Relaxed surfaces of Sn2NaI3Br2 (Cmcm)

Miller indices refer to the conventional cell with roughly a = 6.3 Å, b = 13.6 Å, c = 15.5 Å. A slab's termination, or an adsorbate's site, needn't be the most stable one. Unless it was free, the lattice is the bulk crystal's, which may come from another functional.

A (100) slab (16 Br, 24 I, 8 Na and 16 Sn atoms), relaxed in r2SCAN with the first 32 atoms held:
64
Lattice="13.7032 0 0 0 15.0338 0 0 0 24.3691" pbc="T T F"
Sn 8.825 0.834 10.593
I 2.069 0.959 10.593
Br 6.126 1.782 10.593
Na 3.894 3.758 10.593
I 10.248 3.758 10.593
Br 6.126 5.735 10.593
I 2.069 6.558 10.593
Sn 8.825 6.683 10.593
Sn 4.878 8.351 10.593
I 11.634 8.476 10.593
Br 7.577 9.299 10.593
I 3.455 11.275 10.593
Na 9.809 11.275 10.593
Br 7.577 13.252 10.593
I 11.634 14.074 10.593
Sn 4.878 14.2 10.593
Sn 1.974 0.834 13.776
I 8.921 0.959 13.776
Br 12.977 1.782 13.776
I 3.396 3.758 13.776
Na 10.745 3.758 13.776
Br 12.977 5.735 13.776
I 8.921 6.558 13.776
Sn 1.974 6.683 13.776
Sn 11.73 8.351 13.776
I 4.783 8.476 13.776
Br 0.726 9.299 13.776
Na 2.958 11.275 13.776
I 10.307 11.275 13.776
Br 0.726 13.252 13.776
I 4.783 14.074 13.776
Sn 11.73 14.2 13.776
I 3.325 3.758 7.53
I 10.378 11.275 7.53
Sn 2.026 0.846 7.604
I 8.969 0.985 7.573
Br 12.981 1.778 7.623
Na 10.79 3.758 7.612
Br 12.981 5.739 7.623
I 8.969 6.532 7.573
Sn 2.026 6.671 7.604
Sn 11.677 8.362 7.604
I 4.734 8.502 7.573
Br 0.723 9.295 7.623
Na 2.913 11.275 7.612
Br 0.723 13.256 7.623
I 4.734 14.049 7.573
Sn 11.677 14.188 7.604
Br 6.129 1.778 16.746
Br 6.129 5.739 16.746
Br 7.574 9.295 16.746
Br 7.574 13.256 16.746
Sn 8.877 0.846 16.765
I 2.117 0.985 16.796
Na 3.939 3.758 16.757
I 10.177 3.758 16.839
I 2.117 6.532 16.796
Sn 8.877 6.671 16.765
Sn 4.826 8.362 16.765
I 11.586 8.502 16.796
I 3.526 11.275 16.839
Na 9.764 11.275 16.757
I 11.586 14.049 16.796
Sn 4.826 14.188 16.765

A (001) slab (4 Br, 6 I, 2 Na and 4 Sn atoms), relaxed in r2SCAN with the first 6 atoms held:
16
Lattice="6.3661 0 0 3.183 6.8516 0 0 0 27.8769" pbc="T T F"
Sn 3.183 4.878 12.003
I 6.366 4.783 12.128
Br 6.366 0.726 12.95
Na 6.366 2.958 14.927
I 3.183 3.455 14.927
Br 6.366 0.726 16.904
I 6.366 3.252 7.369
Na 3.183 3.721 7.716
Br 3.183 6.111 9.327
Sn 6.366 1.996 10.249
I 3.183 1.963 10.294
I 6.366 4.737 17.709
Sn 3.183 4.689 17.915
Sn 6.366 1.754 19.397
I 3.183 1.953 19.469
Br 3.183 6.044 20.442
